Relaxed surfaces of RhBiSe (P213)

Miller indices refer to the conventional cell with roughly a = 6.3 Å. A slab's termination, or an adsorbate's site, needn't be the most stable one. Unless it was free, the lattice is the bulk crystal's, which may come from another functional.

A (100) slab (8 Bi, 8 Rh and 8 Se atoms), relaxed in RPBE:
24
Lattice="6.4302 0 0 0 6.4302 0 0 0 25.7684" pbc="T T F"
Bi 2.248 1.016 7.238
Se 0.781 4.146 7.391
Rh 6.356 6.362 8.116
Rh 2.979 3.339 8.419
Se 3.953 5.706 8.721
Bi 5.543 2.422 8.86
Se 2.393 2.31 10.511
Bi 0.843 5.509 10.461
Rh 3.305 0.035 11.165
Rh 0.05 3.045 11.371
Se 5.634 0.717 12.05
Bi 4.018 3.974 12.093
Bi 2.412 0.759 13.675
Se 0.796 3.933 13.718
Rh 6.38 6.26 14.398
Rh 3.125 3.25 14.604
Bi 5.587 2.294 15.307
Se 4.037 5.525 15.257
Bi 0.887 5.637 16.909
Se 2.477 2.491 17.048
Rh 3.452 0.124 17.349
Rh 0.074 3.147 17.652
Se 5.65 0.93 18.378
Bi 4.182 4.231 18.53

A (100) slab with H added as an adsorbate (8 Bi, 1 H, 8 Rh and 8 Se atoms, net moment 0.3 μB), relaxed in RPBE with the first 16 atoms held:
25
Lattice="6.4302 0 0 0 6.4302 0 0 0 25.7684" pbc="T T F"
Bi 2.248 1.016 5.988
Se 0.781 4.146 6.141
Rh 6.356 6.362 6.866
Rh 2.979 3.339 7.169
Se 3.953 5.706 7.471
Bi 5.543 2.422 7.61
Bi 0.843 5.509 9.211
Se 2.393 2.31 9.261
Rh 3.305 0.035 9.915
Rh 0.05 3.045 10.121
Se 5.634 0.717 10.8
Bi 4.018 3.974 10.843
Bi 2.412 0.759 12.425
Se 0.796 3.933 12.468
Rh 6.38 6.26 13.148
Rh 3.125 3.25 13.354
Bi 5.572 2.281 14.027
Se 4.045 5.59 13.996
Se 2.418 2.449 15.723
Bi 0.806 5.576 15.736
Rh 3.323 0.084 16.322
Rh 0.013 3.029 16.405
Se 5.571 0.83 17.208
Bi 4.086 4.098 17.29
H 2.747 0.437 17.752

A (100) slab with H added as an adsorbate (8 Bi, 1 H, 8 Rh and 8 Se atoms), relaxed in RPBE with the first 16 atoms held:
25
Lattice="6.4302 0 0 0 6.4302 0 0 0 25.7684" pbc="T T F"
Bi 2.248 1.016 5.988
Se 0.781 4.146 6.141
Rh 6.356 6.362 6.866
Rh 2.979 3.339 7.169
Se 3.953 5.706 7.471
Bi 5.543 2.422 7.61
Bi 0.843 5.509 9.211
Se 2.393 2.31 9.261
Rh 3.305 0.035 9.915
Rh 0.05 3.045 10.121
Se 5.634 0.717 10.8
Bi 4.018 3.974 10.843
Bi 2.412 0.759 12.425
Se 0.796 3.933 12.468
Rh 6.38 6.26 13.148
Rh 3.125 3.25 13.354
Bi 5.579 2.267 13.985
Se 4.024 5.551 14.033
Bi 0.913 5.712 15.674
Se 2.474 2.524 15.844
H 5.32 4.117 15.774
Rh 3.434 0.147 16.199
Rh 0.05 3.21 16.384
Se 5.634 0.939 17.177
Bi 4.033 4.245 17.468

A (100) slab with H added as an adsorbate (8 Bi, 1 H, 8 Rh and 8 Se atoms), relaxed in RPBE with the first 16 atoms held:
25
Lattice="6.4302 0 0 0 6.4302 0 0 0 25.7684" pbc="T T F"
Bi 2.248 1.016 5.988
Se 0.781 4.146 6.141
Rh 6.356 6.362 6.866
Rh 2.979 3.339 7.169
Se 3.953 5.706 7.471
Bi 5.543 2.422 7.61
Bi 0.843 5.509 9.211
Se 2.393 2.31 9.261
Rh 3.305 0.035 9.915
Rh 0.05 3.045 10.121
Se 5.634 0.717 10.8
Bi 4.018 3.974 10.843
Bi 2.412 0.759 12.425
Se 0.796 3.933 12.468
Rh 6.38 6.26 13.148
Rh 3.125 3.25 13.354
Se 4.039 5.545 13.907
Bi 5.604 2.296 14.075
Bi 0.923 5.55 15.698
Se 2.506 2.367 15.799
H 4.577 5.197 16.074
Rh 3.539 0.011 16.187
Rh 0.094 3.046 16.475
Se 5.738 0.832 17.274
Bi 4.095 3.893 17.542

A (100) slab with H added as an adsorbate (8 Bi, 1 H, 8 Rh and 8 Se atoms), relaxed in RPBE with the first 16 atoms held:
25
Lattice="6.4302 0 0 0 6.4302 0 0 0 25.7684" pbc="T T F"
Bi 2.248 1.016 5.988
Se 0.781 4.146 6.141
Rh 6.356 6.362 6.866
Rh 2.979 3.339 7.169
Se 3.953 5.706 7.471
Bi 5.543 2.422 7.61
Bi 0.843 5.509 9.211
Se 2.393 2.31 9.261
Rh 3.305 0.035 9.915
Rh 0.05 3.045 10.121
Se 5.634 0.717 10.8
Bi 4.018 3.974 10.843
Bi 2.412 0.759 12.425
Se 0.796 3.933 12.468
Rh 6.38 6.26 13.148
Rh 3.125 3.25 13.354
Bi 5.591 2.32 14.037
Se 4.041 5.531 14.019
Bi 0.954 5.467 15.588
Se 2.541 2.349 15.81
Rh 3.426 6.385 16.227
Rh 0.143 3.057 16.441
Se 5.696 0.797 17.105
Bi 4.191 4.048 17.352
H 6.037 0.366 18.508

A (100) slab with H added as an adsorbate (8 Bi, 1 H, 8 Rh and 8 Se atoms), relaxed in RPBE with the first 16 atoms held:
25
Lattice="6.4302 0 0 0 6.4302 0 0 0 25.7684" pbc="T T F"
Bi 2.248 1.016 5.988
Se 0.781 4.146 6.141
Rh 6.356 6.362 6.866
Rh 2.979 3.339 7.169
Se 3.953 5.706 7.471
Bi 5.543 2.422 7.61
Bi 0.843 5.509 9.211
Se 2.393 2.31 9.261
Rh 3.305 0.035 9.915
Rh 0.05 3.045 10.121
Se 5.634 0.717 10.8
Bi 4.018 3.974 10.843
Bi 2.412 0.759 12.425
Se 0.796 3.933 12.468
Rh 6.38 6.26 13.148
Rh 3.125 3.25 13.354
Bi 5.573 2.279 14.092
Se 4.007 5.502 14.065
H 2.914 2.687 14.977
Bi 0.823 5.502 15.699
Rh 3.377 6.398 16.246
Se 2.341 2.256 16.525
Rh 6.399 3.017 16.528
Se 5.585 0.766 17.22
Bi 4.215 4.182 17.508
